Relaxed crystal structures

Co3Ga2 (P4/mmm), relaxed in r2SCAN:
{"group": "P4/mmm", "cell": {"a": 2.861, "c": 14.158}, "sites": [["Co", "1a", 0, 0, 0], ["Co", "1d", 0.5, 0.5, 0.5], ["Co", "2g", 0, 0, 0.1997], ["Co", "2g", 0, 0, 0.405], ["Ga", "2h", 0.5, 0.5, 0.0998], ["Ga", "2h", 0.5, 0.5, 0.3003]]}
